Relaxed point defects in Sc2C (P-3m1)

Each is one defect in a periodic cell, named by the atoms that it adds and removes. Nearby atoms may have rearranged, and its site needn't be the most stable one. Unless it was free, the lattice is the bulk crystal's, which may come from another functional.

W in place of one Sc atom (C18Sc35W, net moment 1.1 μB), relaxed in r2SCAN:
54
Lattice="5.0069 -8.6723 0 -10.0139 0 0 -15.0208 8.6723 -11.2229" pbc="T T T"
C -16.682 -0.004 -11.216
C -13.359 -0.004 -11.216
C -20.028 0.14 -11.154
C -21.575 2.821 -11.154
C -18.48 2.821 -11.154
C -15.021 2.885 -11.189
C -20.028 5.79 -11.216
C -16.694 5.784 -11.189
C -13.347 5.784 -11.189
W -20.028 1.927 -10.237
Sc -18.34 -0.937 -9.968
Sc -11.702 -0.937 -9.968
Sc -16.703 1.898 -9.968
Sc -13.338 1.898 -9.968
Sc -21.664 4.821 -9.968
Sc -18.391 4.821 -9.968
Sc -15.021 4.818 -9.955
Sc -20.028 7.709 -9.99
Sc -11.677 0.967 -6.882
Sc -8.351 0.967 -6.882
Sc -10.014 3.847 -6.882
Sc -13.349 -1.929 -6.841
Sc -10.014 -1.94 -6.83
Sc -6.679 -1.929 -6.841
Sc -15.021 0.967 -6.841
Sc -16.678 3.861 -6.83
Sc -13.363 3.861 -6.83
C -11.681 -2.892 -5.594
C -8.347 -2.892 -5.594
C -5.007 -2.895 -5.624
C -13.348 0.002 -5.624
C -10.014 0.007 -5.648
C -6.679 0.002 -5.624
C -15.021 2.893 -5.594
C -11.677 2.887 -5.648
C -8.351 2.887 -5.648
Sc -10.014 -3.854 -4.364
Sc -6.666 -3.862 -4.392
Sc -3.348 -3.862 -4.392
Sc -11.681 -0.951 -4.392
Sc -8.347 -0.951 -4.392
Sc -5.007 -0.964 -4.398
Sc -13.34 1.923 -4.392
Sc -10.014 1.927 -4.413
Sc -6.688 1.923 -4.392
Sc -5.007 -4.761 -1.291
Sc -8.295 0.935 -1.291
Sc -1.719 0.935 -1.291
Sc 0 -7.684 -1.217
Sc -1.675 -4.822 -1.183
Sc 1.675 -4.822 -1.183
Sc -6.697 -1.939 -1.217
Sc -3.317 -1.939 -1.217
Sc 0 -1.92 -1.183
